Relaxed structures: Fm-3m KBr(100) on Fm-3m SrTe(100)

1 cell of KBr(100) on 1 of SrTe(100), with [01-1] along [011]; the film is strained by +2.1% and +2.1% in the plane and −0.2% along its normal. The learned potential PET-MAD placed the film on the substrate, for up to three pairs of terminations. DFT then relaxed up to 6 Å on each side of the interface, with the rest of the substrate held and the rest of the film rigid, and the same atoms of each slab alone.

The interface (6 Br, 6 K, 6 Sr and 6 Te atoms), relaxed in r2SCAN+rVV10:
24
Lattice="4.723 0 0 0 4.723 0 0 0 50.4" pbc="T T F"
Te 0.004 0.004 7.052
Sr 2.368 2.364 7.178
Sr 0.007 0.004 10.393
Te 2.365 2.365 10.436
Te 0 0 13.743
Sr 2.361 2.361 13.743
Sr 0 0 17.083
Te 2.361 2.361 17.083
Te 0.003 0 20.415
Sr 2.365 2.362 20.402
Sr 0.006 0.004 23.727
Te 2.368 2.365 23.727
Br 0.012 0.011 26.992
K 2.375 2.372 27.073
K 0.029 0.029 30.273
Br 2.39 2.39 30.321
Br 0.044 0.041 33.55
K 2.406 2.402 33.55
K 0.044 0.041 36.815
Br 2.406 2.402 36.815
Br 0.038 0.039 40.077
K 2.418 2.411 40.09
K 0.045 0.041 43.331
Br 2.406 2.4 43.35

The strained slab of Fm-3m KBr(100) alone (6 Br and 6 K atoms), relaxed in r2SCAN+rVV10:
12
Lattice="4.723 0 0 0 4.723 0 0 0 30.24" pbc="T T F"
Br 0.058 0.049 6.952
K 2.42 2.41 6.968
K 0.059 0.048 10.218
Br 2.419 2.41 10.227
Br 0.058 0.048 13.488
K 2.42 2.409 13.488
K 0.058 0.048 16.754
Br 2.42 2.409 16.754
Br 0.052 0.046 20.015
K 2.432 2.417 20.028
K 0.059 0.047 23.269
Br 2.42 2.407 23.288
